Relaxed structures: Pnma SrIn2O4(100) on Fd-3m Si(111)

2 cells of SrIn2O4(100) on 6 of Si(111), with [010] along [1-21]; the film is strained by +1.6% and +0.0% in the plane and −0.4% along its normal. The learned potential PET-MAD placed the film on the substrate, for up to three pairs of terminations. DFT then relaxed up to 6 Å on each side of the interface, with the rest of the substrate held and the rest of the film rigid, and the same atoms of each slab alone.

The interface (6 H, 32 In, 64 O, 96 Si and 16 Sr atoms), relaxed in r2SCAN+rVV10:
214
Lattice="0 6.6516 0 -11.5209 0 0 0 0 57.6" pbc="T T F"
H -11.509 0.006 6.502
H -7.669 0.006 6.502
H -3.829 0.006 6.502
H -9.589 3.332 6.502
H -5.749 3.332 6.502
H -1.909 3.332 6.502
Si -11.512 0.004 7.996
Si -7.672 0.004 7.996
Si -3.832 0.004 7.996
Si -9.592 3.33 7.996
Si -5.752 3.33 7.996
Si -1.911 3.33 7.996
Si -9.593 1.111 8.752
Si -5.753 1.111 8.752
Si -1.913 1.111 8.752
Si -11.513 4.437 8.752
Si -7.673 4.437 8.752
Si -3.833 4.437 8.752
Si -9.591 1.112 11.101
Si -5.751 1.112 11.101
Si -1.911 1.112 11.101
Si -11.512 4.438 11.101
Si -7.671 4.438 11.101
Si -3.831 4.438 11.101
Si -11.511 2.22 11.88
Si -7.671 2.22 11.88
Si -3.831 2.22 11.88
Si -9.591 5.546 11.88
Si -5.751 5.546 11.88
Si -1.911 5.546 11.88
Si -7.681 2.217 14.227
Si -3.84 2.217 14.227
Si 0 2.217 14.227
Si -9.601 5.543 14.227
Si -5.76 5.543 14.227
Si -1.92 5.543 14.227
Si -7.681 0 15.011
Si -3.84 0 15.011
Si 0 0 15.011
Si -9.601 3.326 15.011
Si -5.76 3.326 15.011
Si -1.92 3.326 15.011
Si -7.681 0 17.363
Si -3.84 0 17.363
Si 0 0 17.363
Si -9.601 3.326 17.363
Si -5.76 3.326 17.363
Si -1.92 3.326 17.363
Si -9.601 1.109 18.147
Si -5.76 1.109 18.147
Si -1.92 1.109 18.147
Si -7.681 4.434 18.147
Si -3.84 4.434 18.147
Si 0 4.434 18.147
Si -9.601 1.109 20.498
Si -5.76 1.109 20.498
Si -1.92 1.109 20.498
Si -7.681 4.434 20.498
Si -3.84 4.434 20.498
Si 0 4.434 20.498
Si -7.681 2.217 21.282
Si -3.84 2.217 21.282
Si 0 2.217 21.282
Si -9.601 5.543 21.282
Si -5.76 5.543 21.282
Si -1.92 5.543 21.282
Si -7.681 2.217 23.634
Si -3.84 2.217 23.634
Si 0 2.217 23.634
Si -9.601 5.543 23.634
Si -5.76 5.543 23.634
Si -1.92 5.543 23.634
Si -7.681 0 24.418
Si -3.84 0 24.418
Si 0 0 24.418
Si -9.601 3.326 24.418
Si -5.76 3.326 24.418
Si -1.92 3.326 24.418
Si -3.839 0.009 26.78
Si -0.013 0.028 26.786
Si -9.575 3.33 26.758
Si -5.773 3.343 26.773
Si -1.937 3.258 26.768
Si -7.695 6.613 26.758
Si -0.018 4.424 27.414
Si -9.568 1.121 27.549
Si -5.801 1.112 27.489
Si -3.817 4.431 27.518
Si -1.943 1.062 27.71
Si -7.686 4.424 27.652
Si -11.479 4.485 29.704
Si -5.861 1.154 29.811
Si -9.541 1.156 29.902
Si -3.831 4.464 29.855
Si -7.691 4.473 30.056
Si -1.98 1.314 30.153
Si -11.434 2.327 30.521
Si -9.684 5.612 30.622
Si -5.697 5.621 30.588
Si -4.055 2.314 30.661
Si -7.664 2.264 30.899
Si -1.828 5.053 30.984
O -1.885 0.039 31.218
O -1.476 4.38 32.421
O -7.424 2.298 32.555
In -11.012 2.484 33.006
In -10.692 5.769 32.999
In -5.09 2.44 33.054
In -5.367 5.781 33.108
O -7.56 5.764 33.179
O -9.924 0.889 33.844
O -9.928 4.027 33.885
O -3.464 5.849 34.203
In -7.884 0.813 34.339
O -3.348 2.462 34.275
O -5.736 0.875 34.446
O -5.737 4.021 34.422
In -7.892 4.164 34.457
In -2.133 4.189 34.467
In -2.129 0.802 34.636
O -0.602 5.879 34.711
O -0.67 2.468 34.794
O -8.373 2.466 35.742
O -8.563 5.799 35.857
Sr -10.572 0.825 36.19
Sr -10.661 4.156 36.201
Sr -4.885 2.48 36.286
Sr -4.87 5.808 36.295
O -2.691 4.161 36.631
O -2.754 0.807 36.689
O -6.359 0.817 37.48
O -6.361 4.15 37.468
O -11.507 2.489 37.876
In -7.836 2.481 37.873
O -11.507 5.815 37.876
In -7.836 5.806 37.873
In -2.127 2.477 37.97
In -2.127 5.802 37.97
O -9.111 0.82 38.447
O -9.111 4.145 38.447
O -4.111 2.492 38.873
O -4.111 5.818 38.873
In -11.095 0.836 39.35
In -5.385 0.832 39.448
O -1.714 0.82 39.444
O -1.714 4.146 39.444
In -11.095 4.162 39.35
In -5.385 4.157 39.448
O -6.85 2.489 39.847
O -6.85 5.815 39.847
O -10.459 2.502 40.686
O -10.459 5.828 40.686
Sr -8.367 0.827 41.051
Sr -8.367 4.153 41.051
Sr -2.606 2.49 41.162
Sr -2.606 5.815 41.162
O -4.699 0.838 41.527
O -4.699 4.164 41.527
O -1.09 0.825 42.365
O -1.09 4.151 42.365
In -11.144 2.493 42.765
O -7.475 2.484 42.768
In -11.144 5.819 42.765
O -7.475 5.81 42.768
In -5.335 2.496 42.863
In -5.335 5.822 42.863
O -9.87 0.829 43.338
O -9.87 4.154 43.338
O -3.35 2.482 43.766
O -3.35 5.807 43.766
In -7.887 0.811 44.242
In -7.887 4.137 44.242
O -5.747 0.826 44.337
In -2.076 0.817 44.34
In -2.076 4.143 44.34
O -5.747 4.152 44.337
O -0.61 2.486 44.739
O -0.61 5.812 44.739
O -8.523 2.472 45.578
O -8.523 5.797 45.578
Sr -10.616 0.823 45.943
Sr -10.616 4.149 45.943
Sr -4.855 2.486 46.055
Sr -4.855 5.812 46.055
O -2.737 0.818 46.413
O -2.737 4.144 46.413
O -6.385 0.819 47.286
O -6.385 4.144 47.286
In -7.839 2.481 47.629
In -7.839 5.807 47.629
O -0.019 2.482 47.662
O -0.019 5.808 47.662
In -2.139 2.48 47.769
In -2.139 5.806 47.769
O -9.124 0.817 48.16
O -9.124 4.143 48.16
O -4.146 2.483 48.529
O -4.146 5.809 48.529
In -11.118 0.819 49.141
In -11.118 4.145 49.141
In -5.393 0.821 49.248
In -5.393 4.147 49.248
O -1.722 0.818 49.327
O -1.722 4.144 49.327
O -6.958 2.481 49.658
O -6.958 5.807 49.658
O -10.305 2.481 50.377
O -10.305 5.807 50.377
Sr -8.47 0.818 50.611
Sr -8.47 4.143 50.611
Sr -2.975 2.485 50.892
Sr -2.975 5.811 50.892
O -4.516 0.821 51.104
O -4.516 4.147 51.104

The strained slab of Pnma SrIn2O4(100) alone (32 In, 64 O and 16 Sr atoms), relaxed in r2SCAN+rVV10:
112
Lattice="0 6.6516 0 -11.5209 0 0 0 0 32" pbc="T T F"
O -0.974 0.814 6.78
O -0.975 4.139 6.78
O -7.319 2.476 7.103
O -7.319 5.802 7.103
In -11.259 2.477 7.23
In -11.259 5.802 7.23
In -5.356 2.477 7.53
In -5.356 5.802 7.53
O -9.968 0.813 7.775
O -9.968 4.139 7.775
O -3.432 2.476 8.139
O -3.432 5.802 8.139
In -7.968 0.814 8.411
In -7.968 4.139 8.411
In -2.101 0.813 8.632
In -2.101 4.139 8.632
O -5.751 0.814 8.809
O -5.751 4.14 8.809
O -0.722 2.476 9.18
O -0.722 5.802 9.18
O -8.507 2.476 9.883
O -8.507 5.802 9.883
Sr -10.603 0.815 10.302
Sr -10.603 4.14 10.302
Sr -4.845 2.479 10.547
Sr -4.845 5.805 10.547
O -2.809 0.811 10.764
O -2.809 4.137 10.764
O -6.369 0.815 11.642
O -6.369 4.141 11.642
O -11.507 2.482 12.003
In -7.836 2.473 11.999
O -11.507 5.808 12.003
In -7.836 5.799 11.999
In -2.126 2.469 12.097
In -2.126 5.795 12.097
O -9.11 0.812 12.574
O -9.11 4.138 12.574
O -4.11 2.485 13
O -4.11 5.811 13
In -11.095 0.829 13.477
In -11.095 4.155 13.477
In -5.384 0.824 13.575
O -1.713 0.813 13.57
O -1.713 4.139 13.57
In -5.384 4.15 13.575
O -6.849 2.482 13.974
O -6.849 5.808 13.974
O -10.459 2.495 14.813
O -10.459 5.821 14.813
Sr -8.366 0.82 15.178
Sr -8.366 4.146 15.178
Sr -2.606 2.482 15.289
Sr -2.606 5.808 15.289
O -4.699 0.831 15.654
O -4.699 4.157 15.654
O -1.089 0.818 16.492
O -1.089 4.144 16.492
In -11.144 2.486 16.892
O -7.475 2.477 16.895
In -11.144 5.812 16.892
O -7.475 5.803 16.895
In -5.334 2.489 16.99
In -5.334 5.814 16.99
O -9.87 0.821 17.465
O -9.87 4.147 17.465
O -3.35 2.474 17.893
O -3.35 5.8 17.893
In -7.886 0.804 18.369
In -7.886 4.13 18.369
O -5.746 0.819 18.463
In -2.075 0.81 18.466
O -5.746 4.145 18.463
In -2.075 4.136 18.466
O -0.61 2.479 18.866
O -0.61 5.804 18.866
O -8.523 2.464 19.704
O -8.523 5.79 19.704
Sr -10.615 0.816 20.07
Sr -10.615 4.142 20.07
Sr -4.854 2.479 20.182
Sr -4.854 5.805 20.182
O -2.736 0.811 20.54
O -2.736 4.136 20.54
O -6.384 0.811 21.413
O -6.384 4.137 21.413
In -7.838 2.474 21.755
O -0.019 2.475 21.789
In -7.838 5.8 21.755
O -0.019 5.801 21.789
In -2.138 2.473 21.896
In -2.138 5.799 21.896
O -9.123 0.81 22.287
O -9.123 4.136 22.287
O -4.146 2.476 22.656
O -4.146 5.802 22.656
In -11.118 0.812 23.268
In -11.118 4.137 23.268
In -5.392 0.814 23.375
In -5.392 4.14 23.375
O -1.721 0.811 23.454
O -1.721 4.137 23.454
O -6.957 2.474 23.785
O -6.957 5.8 23.785
O -10.305 2.474 24.503
O -10.305 5.8 24.503
Sr -8.47 0.81 24.738
Sr -8.47 4.136 24.738
Sr -2.975 2.478 25.019
Sr -2.975 5.803 25.019
O -4.516 0.814 25.231
O -4.516 4.14 25.231

The interface (6 H, 32 In, 64 O, 96 Si and 16 Sr atoms), relaxed in r2SCAN+rVV10:
214
Lattice="0 6.6516 0 -11.5209 0 0 0 0 60.48" pbc="T T F"
H -11.509 0.006 7.668
H -7.669 0.006 7.668
H -3.829 0.006 7.668
H -9.589 3.332 7.668
H -5.749 3.332 7.668
H -1.909 3.332 7.668
Si -11.512 0.004 9.162
Si -7.672 0.004 9.162
Si -3.832 0.004 9.162
Si -9.592 3.33 9.162
Si -5.752 3.33 9.162
Si -1.911 3.33 9.162
Si -9.593 1.111 9.918
Si -5.753 1.111 9.918
Si -1.913 1.111 9.918
Si -11.513 4.437 9.918
Si -7.673 4.437 9.918
Si -3.833 4.437 9.918
Si -9.591 1.112 12.267
Si -5.751 1.112 12.267
Si -1.911 1.112 12.267
Si -11.512 4.438 12.267
Si -7.671 4.438 12.267
Si -3.831 4.438 12.267
Si -11.511 2.22 13.046
Si -7.671 2.22 13.046
Si -3.831 2.22 13.046
Si -9.591 5.546 13.046
Si -5.751 5.546 13.046
Si -1.911 5.546 13.046
Si -7.681 2.217 15.393
Si -3.84 2.217 15.393
Si 0 2.217 15.393
Si -9.601 5.543 15.393
Si -5.76 5.543 15.393
Si -1.92 5.543 15.393
Si -7.681 0 16.177
Si -3.84 0 16.177
Si 0 0 16.177
Si -9.601 3.326 16.177
Si -5.76 3.326 16.177
Si -1.92 3.326 16.177
Si -7.681 0 18.529
Si -3.84 0 18.529
Si 0 0 18.529
Si -9.601 3.326 18.529
Si -5.76 3.326 18.529
Si -1.92 3.326 18.529
Si -9.601 1.109 19.313
Si -5.76 1.109 19.313
Si -1.92 1.109 19.313
Si -7.681 4.434 19.313
Si -3.84 4.434 19.313
Si 0 4.434 19.313
Si -9.601 1.109 21.664
Si -5.76 1.109 21.664
Si -1.92 1.109 21.664
Si -7.681 4.434 21.664
Si -3.84 4.434 21.664
Si 0 4.434 21.664
Si -7.681 2.217 22.448
Si -3.84 2.217 22.448
Si 0 2.217 22.448
Si -9.601 5.543 22.448
Si -5.76 5.543 22.448
Si -1.92 5.543 22.448
Si -7.681 2.217 24.8
Si -3.84 2.217 24.8
Si 0 2.217 24.8
Si -9.601 5.543 24.8
Si -5.76 5.543 24.8
Si -1.92 5.543 24.8
Si -7.681 0 25.584
Si -3.84 0 25.584
Si 0 0 25.584
Si -9.601 3.326 25.584
Si -5.76 3.326 25.584
Si -1.92 3.326 25.584
Si -3.832 0.013 27.946
Si -9.604 3.298 27.943
Si -1.902 3.342 27.941
Si -11.493 6.642 27.931
Si -7.686 6.649 27.945
Si -5.788 3.358 27.957
Si -5.753 1.134 28.688
Si -1.897 1.119 28.671
Si -11.491 4.439 28.734
Si -3.84 4.436 28.7
Si -9.591 1.083 28.77
Si -7.727 4.45 28.756
Si -1.865 1.106 31.026
Si -9.537 1.065 31.142
Si -5.863 1.19 31.074
Si -7.744 4.437 31.128
Si -3.843 4.521 31.085
Si -0.007 4.493 31.088
Si -3.846 2.24 31.496
Si -5.807 5.616 31.677
Si -11.434 2.249 31.829
Si -1.932 5.593 31.912
Si -7.728 2.274 32.011
Si -9.626 5.513 32.125
O -11.506 2.186 33.465
O -9.778 5.474 33.783
Sr -1.945 3.375 34.1
Sr -0.365 0.052 34.428
Sr -6.111 1.63 34.554
Sr -6.204 4.962 34.662
O -4.251 3.352 35.057
O -4.384 0.02 35.152
O -7.786 0.09 35.693
O -7.805 3.352 35.689
O -1.493 5.034 36.027
In -9.266 5.051 35.986
O -1.529 1.683 36.063
In -9.22 1.747 36.19
In -3.655 1.665 36.378
In -3.633 5.064 36.359
O -10.54 0.083 36.561
O -10.473 3.399 36.679
O -5.609 1.73 37.268
O -5.601 5.022 37.252
In -0.976 3.372 37.443
In -1.025 0.056 37.581
In -6.848 0.047 37.741
O -3.139 0.036 37.811
In -6.871 3.388 37.761
O -3.111 3.38 37.757
O -8.348 5.062 38.036
O -8.328 1.717 38.134
O -0.363 1.716 38.893
O -0.372 5.052 38.889
Sr -9.831 0.052 39.328
Sr -9.858 3.398 39.317
Sr -4.055 1.723 39.487
Sr -4.052 5.031 39.483
O -6.151 0.066 39.796
O -6.151 3.392 39.796
O -2.542 0.053 40.635
O -2.542 3.379 40.635
O -8.927 1.712 41.038
In -1.076 1.721 41.035
O -8.927 5.038 41.038
In -1.076 5.047 41.035
In -6.787 1.724 41.133
In -6.787 5.05 41.133
O -11.323 0.057 41.608
O -11.323 3.383 41.608
O -4.802 1.71 42.036
O -4.802 5.036 42.036
In -9.339 0.039 42.512
In -9.339 3.365 42.512
In -3.528 0.045 42.609
O -7.199 0.054 42.606
O -7.199 3.38 42.606
In -3.528 3.371 42.609
O -2.062 1.714 43.009
O -2.062 5.04 43.009
O -9.976 1.7 43.847
O -9.976 5.026 43.847
Sr -0.547 0.051 44.212
Sr -0.547 3.377 44.212
Sr -6.307 1.714 44.325
Sr -6.307 5.04 44.325
O -4.214 0.038 44.689
O -4.214 3.364 44.689
O -7.823 0.052 45.527
O -7.823 3.377 45.527
In -9.288 1.709 45.927
O -1.438 1.717 45.931
In -9.288 5.034 45.927
O -1.438 5.043 45.931
In -3.579 1.705 46.024
In -3.579 5.031 46.024
O -10.563 0.048 46.501
O -10.563 3.373 46.501
O -5.563 1.72 46.928
O -5.563 5.046 46.928
In -1.026 0.064 47.405
In -1.026 3.39 47.405
O -3.166 0.048 47.498
In -6.837 0.06 47.503
In -6.837 3.385 47.503
O -3.166 3.374 47.498
O -8.307 1.717 47.857
O -8.307 5.043 47.857
O -0.35 1.722 48.735
O -0.35 5.048 48.735
Sr -9.832 0.053 48.96
Sr -9.832 3.379 48.96
Sr -4.066 1.72 49.198
Sr -4.066 5.045 49.198
O -6.172 0.056 49.613
O -6.172 3.382 49.613
O -2.429 0.059 50.323
O -2.429 3.385 50.323
O -8.924 1.718 50.695
O -8.924 5.044 50.695
In -1.055 1.722 50.872
In -1.055 5.047 50.872
In -6.708 1.718 51.091
In -6.708 5.044 51.091
O -11.24 0.059 51.354
O -11.24 3.385 51.354
O -4.702 1.722 51.722
O -4.702 5.048 51.722
In -9.323 0.053 51.989
In -9.323 3.379 51.989
In -3.412 0.059 52.276
In -3.412 3.385 52.276
O -7.356 0.056 52.4
O -7.356 3.382 52.4
O -2.177 1.721 52.731
O -2.177 5.047 52.731

The strained slab of Pnma SrIn2O4(100) alone (32 In, 64 O and 16 Sr atoms), relaxed in r2SCAN+rVV10:
112
Lattice="0 6.6516 0 -11.5209 0 0 0 0 32" pbc="T T F"
O -10.138 1.75 6.761
O -10.138 5.076 6.761
Sr -0.164 0.087 7.003
Sr -0.164 3.413 7.002
Sr -6.206 1.751 7.279
Sr -6.206 5.076 7.279
O -4.359 0.087 7.486
O -4.359 3.413 7.485
O -7.714 0.088 8.214
O -7.714 3.413 8.214
O -1.424 1.749 8.54
O -1.424 5.075 8.54
In -9.271 1.75 8.626
In -9.271 5.076 8.626
In -3.549 1.75 8.729
In -3.549 5.075 8.729
O -10.527 0.087 9.33
O -10.527 3.413 9.33
O -5.542 1.751 9.704
O -5.542 5.077 9.704
In -1.01 0.085 10.099
In -1.01 3.411 10.099
O -3.126 0.086 10.204
O -3.126 3.412 10.204
In -6.827 0.088 10.253
In -6.827 3.414 10.253
O -8.286 1.75 10.59
O -8.286 5.076 10.59
O -0.408 1.748 11.45
O -0.408 5.073 11.45
Sr -9.824 0.085 11.819
Sr -9.824 3.41 11.819
Sr -4.031 1.746 11.93
Sr -4.032 5.072 11.93
O -6.142 0.094 12.296
O -6.142 3.42 12.296
O -2.533 0.081 13.135
O -2.533 3.407 13.135
O -8.918 1.74 13.538
In -1.066 1.749 13.534
O -8.918 5.066 13.538
In -1.066 5.075 13.534
In -6.778 1.752 13.633
In -6.778 5.078 13.633
O -11.313 0.085 14.107
O -11.313 3.41 14.107
O -4.793 1.738 14.535
O -4.793 5.064 14.535
In -9.33 0.067 15.011
In -9.33 3.393 15.011
O -7.19 0.082 15.106
In -3.519 0.073 15.109
O -7.19 3.408 15.106
In -3.519 3.399 15.109
O -2.053 1.742 15.509
O -2.053 5.068 15.509
O -9.966 1.728 16.347
O -9.966 5.053 16.347
Sr -0.538 0.079 16.712
Sr -0.538 3.405 16.712
Sr -6.298 1.742 16.824
Sr -6.298 5.068 16.824
O -4.205 0.066 17.188
O -4.205 3.392 17.188
O -7.814 0.08 18.027
O -7.814 3.405 18.027
In -9.279 1.736 18.427
O -1.429 1.745 18.43
In -9.279 5.062 18.427
O -1.429 5.071 18.43
In -3.57 1.733 18.524
In -3.57 5.058 18.524
O -10.554 0.076 19.001
O -10.554 3.401 19.001
O -5.554 1.748 19.428
O -5.554 5.074 19.428
In -1.017 0.092 19.904
In -1.017 3.418 19.904
In -6.828 0.087 20.002
O -3.157 0.076 19.998
In -6.828 3.413 20.002
O -3.157 3.402 19.998
O -8.298 1.745 20.356
O -8.298 5.07 20.356
O -0.341 1.75 21.234
O -0.341 5.076 21.234
Sr -9.822 0.081 21.459
Sr -9.822 3.407 21.459
Sr -4.057 1.748 21.698
Sr -4.057 5.073 21.698
O -6.162 0.084 22.113
O -6.162 3.41 22.113
O -2.42 0.087 22.822
O -2.42 3.413 22.822
O -8.915 1.746 23.195
O -8.915 5.072 23.195
In -1.046 1.749 23.372
In -1.046 5.075 23.372
In -6.699 1.746 23.59
In -6.699 5.072 23.59
O -11.231 0.087 23.854
O -11.231 3.413 23.854
O -4.693 1.75 24.222
O -4.693 5.075 24.222
In -9.314 0.081 24.488
In -9.314 3.407 24.488
In -3.403 0.087 24.776
In -3.403 3.413 24.776
O -7.347 0.084 24.899
O -7.347 3.409 24.899
O -2.168 1.749 25.231
O -2.168 5.075 25.231

The interface (6 H, 32 In, 64 O, 96 Si and 16 Sr atoms), relaxed in r2SCAN+rVV10:
214
Lattice="0 6.6516 0 -11.5209 0 0 0 0 60.48" pbc="T T F"
H -11.509 0.006 7.74
H -7.669 0.006 7.74
H -3.829 0.006 7.74
H -9.589 3.332 7.74
H -5.749 3.332 7.74
H -1.909 3.332 7.74
Si -11.512 0.004 9.234
Si -7.672 0.004 9.234
Si -3.832 0.004 9.234
Si -9.592 3.33 9.234
Si -5.752 3.33 9.234
Si -1.911 3.33 9.234
Si -9.593 1.111 9.99
Si -5.753 1.111 9.99
Si -1.913 1.111 9.99
Si -11.513 4.437 9.99
Si -7.673 4.437 9.99
Si -3.833 4.437 9.99
Si -9.591 1.112 12.339
Si -5.751 1.112 12.339
Si -1.911 1.112 12.339
Si -11.512 4.438 12.339
Si -7.671 4.438 12.339
Si -3.831 4.438 12.339
Si -11.511 2.22 13.118
Si -7.671 2.22 13.118
Si -3.831 2.22 13.118
Si -9.591 5.546 13.118
Si -5.751 5.546 13.118
Si -1.911 5.546 13.118
Si -7.681 2.217 15.465
Si -3.84 2.217 15.465
Si 0 2.217 15.465
Si -9.601 5.543 15.465
Si -5.76 5.543 15.465
Si -1.92 5.543 15.465
Si -7.681 0 16.249
Si -3.84 0 16.249
Si 0 0 16.249
Si -9.601 3.326 16.249
Si -5.76 3.326 16.249
Si -1.92 3.326 16.249
Si -7.681 0 18.601
Si -3.84 0 18.601
Si 0 0 18.601
Si -9.601 3.326 18.601
Si -5.76 3.326 18.601
Si -1.92 3.326 18.601
Si -9.601 1.109 19.385
Si -5.76 1.109 19.385
Si -1.92 1.109 19.385
Si -7.681 4.434 19.385
Si -3.84 4.434 19.385
Si 0 4.434 19.385
Si -9.601 1.109 21.736
Si -5.76 1.109 21.736
Si -1.92 1.109 21.736
Si -7.681 4.434 21.736
Si -3.84 4.434 21.736
Si 0 4.434 21.736
Si -7.681 2.217 22.52
Si -3.84 2.217 22.52
Si 0 2.217 22.52
Si -9.601 5.543 22.52
Si -5.76 5.543 22.52
Si -1.92 5.543 22.52
Si -7.681 2.217 24.872
Si -3.84 2.217 24.872
Si 0 2.217 24.872
Si -9.601 5.543 24.872
Si -5.76 5.543 24.872
Si -1.92 5.543 24.872
Si -7.681 0 25.656
Si -3.84 0 25.656
Si 0 0 25.656
Si -9.601 3.326 25.656
Si -5.76 3.326 25.656
Si -1.92 3.326 25.656
Si -7.734 0 28.028
Si -3.882 0.023 27.984
Si -9.566 3.281 28.024
Si -5.771 3.339 28.009
Si -1.926 3.32 28.016
Si -11.451 6.632 28.025
Si -1.899 1.058 28.668
Si -11.483 4.388 28.747
Si -5.818 1.123 28.769
Si -7.686 4.441 28.818
Si -3.849 4.469 28.781
Si -9.596 1.115 28.996
Si -1.886 1.046 30.978
Si -5.933 1.149 31.101
Si -11.383 4.312 31.105
Si -3.898 4.559 31.125
Si -3.9 2.208 31.192
Si -7.653 4.412 31.196
Si -9.537 1.207 31.501
Si -1.703 5.453 31.829
Si -9.55 5.553 31.855
Si -0.141 2.141 32.077
Si -5.916 5.677 32.08
Si -7.558 2.357 32.334
O -1.53 5.353 33.51
O -0.862 2.044 33.597
Sr -3.564 0.046 33.708
Sr -3.16 3.323 33.888
O -4.793 1.651 34.748
O -4.74 4.803 34.776
In -6.44 3.033 34.985
O -10.001 6.396 35.041
In -6.349 6.353 35.038
O -9.881 3.088 35.147
In -0.535 6.402 35.24
In -0.392 3.054 35.412
O -7.407 1.337 35.825
O -7.42 4.717 35.779
O -2.538 6.519 36.01
O -2.439 3.125 36.163
In -9.443 1.385 36.391
In -9.452 4.763 36.399
O -0.17 4.781 36.643
O -0.131 1.377 36.679
In -3.867 1.495 36.755
In -3.849 4.8 36.751
O -5.247 3.132 37.109
O -5.24 6.456 37.054
O -8.883 3.086 37.89
O -8.906 6.399 37.867
Sr -6.837 1.44 38.28
Sr -6.837 4.755 38.272
Sr -0.992 6.431 38.41
Sr -1.003 3.102 38.45
O -3.071 1.439 38.765
O -3.065 4.778 38.757
O -11.027 1.44 39.577
O -11.027 4.765 39.577
In -9.56 3.097 39.977
O -5.891 3.106 39.98
In -9.56 6.423 39.977
O -5.891 6.432 39.98
In -3.751 3.095 40.075
In -3.751 6.421 40.075
O -8.287 1.436 40.55
O -8.287 4.762 40.55
O -1.766 3.109 40.978
O -1.766 6.435 40.978
O -4.163 1.439 41.548
In -6.303 1.454 41.454
In -6.303 4.78 41.454
O -4.163 4.765 41.548
In -0.492 1.448 41.551
In -0.492 4.774 41.551
O -10.547 3.105 41.951
O -10.547 6.431 41.951
O -6.94 3.119 42.789
O -6.94 6.445 42.789
Sr -9.032 1.442 43.154
Sr -9.032 4.767 43.154
Sr -3.271 3.104 43.267
Sr -3.271 6.43 43.267
O -1.178 1.455 43.631
O -1.178 4.781 43.631
O -4.787 1.441 44.469
O -4.787 4.767 44.469
O -9.923 3.102 44.872
In -6.252 3.11 44.869
O -9.923 6.428 44.872
In -6.252 6.436 44.869
In -0.543 3.114 44.966
In -0.543 6.44 44.966
O -7.527 1.445 45.443
O -7.527 4.771 45.443
O -2.527 3.099 45.87
O -2.527 6.424 45.87
In -9.511 1.429 46.347
In -9.511 4.755 46.347
In -3.801 1.433 46.444
O -0.13 1.445 46.44
In -3.801 4.759 46.444
O -0.13 4.77 46.44
O -5.266 3.102 46.844
O -5.266 6.427 46.844
O -8.871 3.096 47.651
O -8.871 6.422 47.651
Sr -6.73 1.438 48.066
Sr -1.144 3.1 48.115
Sr -6.73 4.764 48.066
Sr -1.144 6.426 48.115
O -3.112 1.435 48.535
O -3.112 4.761 48.535
O -11.018 1.437 49.345
O -11.018 4.763 49.345
In -9.568 3.1 49.665
In -9.568 6.426 49.665
O -5.977 3.101 49.773
O -5.977 6.427 49.773
In -3.783 3.102 50.046
In -3.783 6.428 50.046
O -8.401 1.437 50.313
O -8.401 4.763 50.313
O -1.679 3.097 50.681
O -1.679 6.423 50.681
In -0.532 1.435 51.215
In -0.532 4.761 51.215
In -6.29 1.439 51.273
O -4.215 1.438 51.292
In -6.29 4.764 51.273
O -4.215 4.763 51.292
O -10.706 3.104 51.955
O -10.706 6.43 51.955
O -7.23 3.104 52.446
O -7.23 6.43 52.446
Sr -8.939 1.441 52.702
Sr -8.939 4.767 52.702

The strained slab of Pnma SrIn2O4(100) alone (32 In, 64 O and 16 Sr atoms), relaxed in r2SCAN+rVV10:
112
Lattice="0 6.6516 0 -11.5209 0 0 0 0 32" pbc="T T F"
Sr -3.176 3.081 6.515
Sr -3.176 6.407 6.515
O -1.456 1.418 6.761
O -1.456 4.744 6.761
O -4.922 1.418 7.272
O -4.923 4.744 7.271
O -9.966 3.082 7.91
O -9.966 6.408 7.91
In -6.279 3.082 8.008
In -0.526 3.082 7.95
In -6.279 6.408 8.008
In -0.526 6.407 7.95
O -7.431 1.419 8.52
O -7.431 4.745 8.52
O -2.63 3.082 8.892
O -2.63 6.407 8.892
In -9.527 1.419 9.167
In -9.527 4.745 9.167
O -0.202 1.42 9.443
O -0.202 4.746 9.443
In -3.789 1.419 9.547
In -3.789 4.744 9.547
O -5.243 3.082 9.865
O -5.243 6.407 9.865
O -8.852 3.083 10.666
O -8.852 6.409 10.666
Sr -6.885 1.42 11.099
Sr -6.885 4.746 11.099
Sr -0.956 3.085 11.159
Sr -0.956 6.411 11.159
O -3.085 1.417 11.556
O -3.085 4.742 11.556
O -11.011 1.421 12.367
O -11.011 4.747 12.367
In -9.544 3.079 12.766
O -5.875 3.088 12.77
In -9.544 6.405 12.766
O -5.875 6.414 12.77
In -3.735 3.077 12.865
In -3.735 6.402 12.865
O -8.271 1.418 13.339
O -8.271 4.744 13.339
O -1.75 3.091 13.768
O -1.75 6.417 13.768
In -6.287 1.436 14.243
In -6.287 4.761 14.243
O -4.147 1.421 14.338
In -0.476 1.43 14.341
O -4.147 4.747 14.338
In -0.476 4.755 14.341
O -10.531 3.087 14.741
O -10.531 6.412 14.741
O -6.924 3.101 15.579
O -6.924 6.427 15.579
Sr -9.016 1.423 15.944
Sr -9.016 4.749 15.944
Sr -3.255 3.086 16.056
Sr -3.255 6.412 16.056
O -1.162 1.437 16.42
O -1.162 4.763 16.42
O -4.771 1.423 17.259
O -4.771 4.749 17.259
O -9.907 3.084 17.662
In -6.236 3.092 17.659
O -9.907 6.409 17.662
In -6.236 6.418 17.659
In -0.527 3.096 17.756
In -0.527 6.422 17.756
O -7.511 1.427 18.233
O -7.511 4.753 18.233
O -2.511 3.08 18.66
O -2.511 6.406 18.66
In -9.495 1.411 19.136
In -9.495 4.736 19.136
In -3.785 1.415 19.234
O -0.114 1.427 19.23
In -3.785 4.741 19.234
O -0.114 4.752 19.23
O -5.25 3.083 19.634
O -5.25 6.409 19.634
O -8.856 3.078 20.441
O -8.856 6.404 20.441
Sr -6.714 1.42 20.856
Sr -1.128 3.082 20.905
Sr -6.714 4.746 20.856
Sr -1.128 6.407 20.905
O -3.096 1.417 21.325
O -3.096 4.743 21.325
O -11.002 1.419 22.135
O -11.002 4.744 22.135
In -9.552 3.082 22.455
In -9.552 6.407 22.455
O -5.961 3.083 22.563
O -5.961 6.409 22.563
In -3.767 3.084 22.836
In -3.767 6.41 22.836
O -8.385 1.419 23.103
O -8.385 4.745 23.103
O -1.663 3.079 23.47
O -1.663 6.405 23.47
In -0.516 1.417 24.005
In -0.516 4.743 24.005
In -6.274 1.421 24.063
O -4.199 1.419 24.081
In -6.274 4.746 24.063
O -4.199 4.745 24.081
O -10.69 3.086 24.744
O -10.69 6.412 24.744
O -7.214 3.086 25.236
O -7.214 6.412 25.236
Sr -8.923 1.423 25.492
Sr -8.923 4.749 25.492
